Relaxed crystal structures

ScTa4C4 (P-3m1), relaxed in r2SCAN:
{"group": "P-3m1", "cell": {"a": 3.155, "c": 12.799}, "sites": [["Sc", "1a", 0, 0, 0], ["Ta", "2d", "1/3", "2/3", 0.2074], ["Ta", "2d", "2/3", "1/3", 0.4055], ["C", "2d", "2/3", "1/3", 0.1109], ["C", "2c", 0, 0, 0.311]]}
